Relaxed structures from a DFT study of these cases:
- the reaction ZrBr3* + F* + HBr(g) → ZrBr4* + HF(g) at a top Zr atom (originally bonded to already come out onto the surface, 6.4 Å from its site, and has 6 F) on fluorinated monoclinic ZrO2(-111), with 18.0 F per nm²
- the reaction ZrBr4* → Zr vacancy + ZrBr4(g) at a top Zr atom (originally bonded to already come out onto the surface, 6.4 Å from its site, and has 6 F) on fluorinated monoclinic ZrO2(-111), with 18.0 F per nm²
- the reaction Zr* + 4 F* → Zr vacancy + ZrF4(g) at a top Zr atom (originally bonded to already come out onto the surface, 6.4 Å from its site, and has 6 F) on fluorinated monoclinic ZrO2(-111), with 18.0 F per nm²
- the reaction Zr* + 4 F* + 4 HBr(g) → Zr vacancy + ZrBr4(g) + 4 HF(g) at a top Zr atom (originally bonded to already come out onto the surface, 6.4 Å from its site, and has 6 F) on fluorinated monoclinic ZrO2(-111), with 18.0 F per nm²
- the reaction ZrBr3* + F* + SiBr4(g) → ZrBr4* + SiFBr3(g) at a top Zr atom (originally bonded to already come out onto the surface, 6.4 Å from its site, and has 6 F) on fluorinated monoclinic ZrO2(-111), with 18.0 F per nm²
- the reaction Zr* + 4 F* + 4 SiBr4(g) → Zr vacancy + ZrBr4(g) + 4 SiFBr3(g) at a top Zr atom (originally bonded to already come out onto the surface, 6.4 Å from its site, and has 6 F) on fluorinated monoclinic ZrO2(-111), with 18.0 F per nm²
- a top Zr atom (originally bonded to already come out onto the surface, 6.4 Å from its site, and has 6 F) carrying 3 Br (the surface has 3 F fewer) on fluorinated monoclinic ZrO2(-111), with 18.0 F per nm²
- a top Zr atom (originally bonded to already come out onto the surface, 6.4 Å from its site, and has 6 F) carrying 4 Br (the surface has 4 F fewer) on fluorinated monoclinic ZrO2(-111), with 18.0 F per nm²

They can include metastable forms and reference structures, such as a clean host or a free molecule. Learned potentials proposed many of the starting structures, and made any amorphous part.

A slab (Br4F44O48Zr36), relaxed in r2SCAN+rVV10 with the first 48 atoms held:
132
Lattice="11.9703 0 0 -4.9808 11.1149 0 0 0 30" pbc="T T F"
F 9.416 1.998 6.005
F 3.769 5.708 6.004
F -1.879 9.416 6
F 6.556 1.361 6.582
F 0.907 5.067 6.582
F 7.224 8.771 6.582
F 2.499 2.951 6.812
F 8.819 6.657 6.812
F 3.168 10.36 6.813
F -0.054 2.424 6.918
F 6.268 6.127 6.92
F 0.618 9.832 6.919
F 1.662 0.015 7.116
F 7.983 3.722 7.116
F 2.332 7.427 7.116
F 10.669 0.321 7.457
F 5.018 4.027 7.457
F -0.633 7.733 7.457
Zr 9.733 2.516 7.792
Zr 4.082 6.221 7.793
Zr -1.568 9.925 7.79
O 4.276 0.652 7.855
O -1.375 4.358 7.854
O 4.945 8.062 7.856
Zr 6.382 0.217 8.083
Zr 0.73 3.923 8.081
Zr 7.05 7.628 8.082
Zr 3.832 2.529 8.253
Zr -1.818 6.235 8.253
Zr 4.502 9.94 8.254
F 8.421 0.907 8.529
F 2.77 4.612 8.528
F -2.88 8.319 8.529
Zr 0.496 0.382 8.725
Zr 6.815 4.087 8.724
Zr 1.165 7.793 8.724
F 1.828 2.098 8.913
F 8.149 5.802 8.914
F 2.499 9.507 8.915
O 5.924 2.207 8.965
O 0.273 5.912 8.964
O 6.593 9.617 8.966
O -0.662 2.122 9.224
O 5.658 5.827 9.225
O 0.008 9.533 9.225
O 8.57 3.279 9.473
O 2.92 6.984 9.473
O -2.73 10.69 9.473
O 3.828 2.943 10.208
O -1.816 6.656 10.202
O 4.528 10.388 10.205
O 6.654 0.231 10.504
O 0.978 3.877 10.506
O 7.351 7.659 10.537
O 0.239 0.301 10.835
O 6.552 3.996 10.83
O 0.877 7.73 10.831
Zr 5.556 2.013 11.086
Zr -0.087 5.716 11.123
Zr 6.221 9.424 11.136
O 4.244 0.471 11.326
Zr -0.288 2.343 11.288
Zr 6.026 6.066 11.329
O 4.94 7.864 11.266
O -1.394 4.138 11.368
Zr 0.387 9.773 11.361
O 4.081 5.427 11.54
Zr 2.944 7.23 11.539
Zr -2.68 10.962 11.546
O 9.721 1.736 11.607
Zr 8.609 3.559 11.555
O -1.582 9.149 11.599
Zr 8.434 0.142 11.766
Zr 2.758 3.906 11.798
Zr -2.872 7.564 11.781
O 2.444 9.331 12.041
O 8.063 5.625 12.078
O 1.765 1.89 12.155
O 1.686 5.673 12.154
O 7.288 1.939 12.335
O -3.985 9.397 12.403
O 4.575 2.989 12.67
O -1.186 6.593 12.678
O 5.187 10.331 12.697
F -0.25 2.538 13.402
O 5.927 6.217 13.438
O 0.474 10.139 13.435
O 3.477 7.578 13.576
O 8.737 3.709 13.671
O -2.294 11.087 13.699
O 2.468 3.734 13.939
O -3.252 7.408 13.925
O 8.128 0.02 13.969
F 0.817 7.588 14.029
Zr 7.742 5.455 14.193
Zr 2.195 9.162 14.151
Zr 1.475 1.714 14.261
F 0.11 5.065 14.316
O 0.211 0.104 14.465
Zr 7.773 2.108 14.529
F 5.66 1.377 14.636
Zr 4.573 3.339 14.582
Zr -1.119 6.872 14.648
F 6.232 8.782 14.562
Zr -3.535 9.429 14.616
Zr 5.225 10.761 14.688
O 6.508 3.786 14.762
F 9.84 1.638 14.878
Zr 4.777 6.999 15.06
O -1.488 8.83 15.052
Zr -0.662 10.718 15.193
O 4.019 5.132 15.347
F 3.372 1.823 15.379
F 3.933 9.216 15.415
Zr 1.803 5.13 15.546
F -2.485 5.565 15.473
F 0.965 2.973 15.771
F 6.699 6.244 15.768
F 1.127 9.646 15.818
F 2.628 7.057 15.854
F -2.699 10.774 16.044
F 0.163 6.407 16.247
F 7.691 1.814 16.406
F 7.874 8.621 16.412
F 4.709 0.268 16.926
F 5.219 7.719 16.949
F 2.081 4.632 17.324
Br 5.699 10.875 17.315
Zr 6.785 8.399 18.339
Br 7.792 6.144 18.711
Br -3.406 9.809 19.364
Br 5.064 8.451 20.124

A slab (Br4F44O48Zr36), relaxed in r2SCAN+rVV10 with the first 48 atoms held:
132
Lattice="11.9703 0 0 -4.9808 11.1149 0 0 0 30" pbc="T T F"
F 9.416 1.998 6.005
F 3.769 5.708 6.004
F -1.879 9.416 6
F 6.556 1.361 6.582
F 0.907 5.067 6.582
F 7.224 8.771 6.582
F 2.499 2.951 6.812
F 8.819 6.657 6.812
F 3.168 10.36 6.813
F -0.054 2.424 6.918
F 6.268 6.127 6.92
F 0.618 9.832 6.919
F 1.662 0.015 7.116
F 7.983 3.722 7.116
F 2.332 7.427 7.116
F 10.669 0.321 7.457
F 5.018 4.027 7.457
F -0.633 7.733 7.457
Zr 9.733 2.516 7.792
Zr 4.082 6.221 7.793
Zr -1.568 9.925 7.79
O 4.276 0.652 7.855
O -1.375 4.358 7.854
O 4.945 8.062 7.856
Zr 6.382 0.217 8.083
Zr 0.73 3.923 8.081
Zr 7.05 7.628 8.082
Zr 3.832 2.529 8.253
Zr -1.818 6.235 8.253
Zr 4.502 9.94 8.254
F 8.421 0.907 8.529
F 2.77 4.612 8.528
F -2.88 8.319 8.529
Zr 0.496 0.382 8.725
Zr 6.815 4.087 8.724
Zr 1.165 7.793 8.724
F 1.828 2.098 8.913
F 8.149 5.802 8.914
F 2.499 9.507 8.915
O 5.924 2.207 8.965
O 0.273 5.912 8.964
O 6.593 9.617 8.966
O -0.662 2.122 9.224
O 5.658 5.827 9.225
O 0.008 9.533 9.225
O 8.57 3.279 9.473
O 2.92 6.984 9.473
O -2.73 10.69 9.473
O 3.831 2.951 10.21
O -1.811 6.65 10.204
O 4.529 10.392 10.199
O 6.651 0.235 10.5
O 0.985 3.903 10.509
O 7.342 7.655 10.529
O 0.228 0.295 10.835
O 6.549 4 10.832
O 0.887 7.718 10.836
Zr 5.548 2.019 11.092
Zr -0.086 5.722 11.134
Zr 6.22 9.423 11.135
O 4.252 0.471 11.333
Zr -0.273 2.342 11.295
Zr 6.027 6.067 11.325
O 4.927 7.864 11.262
O -1.386 4.144 11.378
Zr 0.384 9.771 11.353
Zr 2.951 7.225 11.538
Zr -2.686 10.976 11.548
O 9.727 1.738 11.614
Zr 8.615 3.562 11.552
O 4.075 5.424 11.554
O -1.58 9.151 11.578
Zr 8.435 0.151 11.751
Zr 2.742 3.884 11.806
Zr -2.867 7.568 11.771
O 2.451 9.33 12.034
O 1.774 1.898 12.107
O 8.078 5.622 12.064
O 1.679 5.667 12.238
O 7.283 1.948 12.324
O -3.976 9.385 12.379
O 4.54 2.988 12.696
O -1.159 6.635 12.685
O 5.161 10.31 12.69
F -0.237 2.528 13.39
O 5.978 6.302 13.414
O 0.466 10.076 13.434
O 3.432 7.547 13.6
O 8.717 3.713 13.669
O -2.271 11.073 13.686
O 8.113 0.04 13.95
O -3.249 7.405 13.919
O 2.391 3.723 13.979
F 0.899 7.484 14.108
Zr 2.217 9.202 14.14
Zr 7.733 5.455 14.182
O 0.213 0.047 14.349
Zr 1.475 1.69 14.324
F 0.023 5.04 14.337
Zr 7.738 2.117 14.519
F 6.262 8.785 14.542
F 5.64 1.367 14.61
Zr 4.524 3.375 14.603
Zr -3.531 9.431 14.59
O 6.472 3.797 14.743
Zr -1.17 6.879 14.668
Zr 5.253 10.823 14.667
F 9.813 1.672 14.87
Zr 4.859 7.1 15.053
O -1.485 8.837 15.058
O 4.047 5.249 15.172
Zr 1.859 5.512 15.156
Zr -0.666 10.723 15.189
F 3.382 1.833 15.403
F 3.997 9.258 15.366
F 9.447 5.57 15.49
F 6.701 6.235 15.774
F 1.154 9.678 15.805
F 0.698 2.34 15.919
F 2.756 7.213 15.964
F -2.73 10.807 16.007
F 0.164 6.527 16.207
F 7.651 1.812 16.394
F 7.906 8.618 16.395
F 1.922 4.523 16.734
F 4.679 0.235 16.939
F 5.289 7.777 16.956
Br 5.765 10.908 17.275
Zr 6.851 8.455 18.344
Br 7.837 6.192 18.719
Br -3.321 9.867 19.325
Br 5.138 8.54 20.136
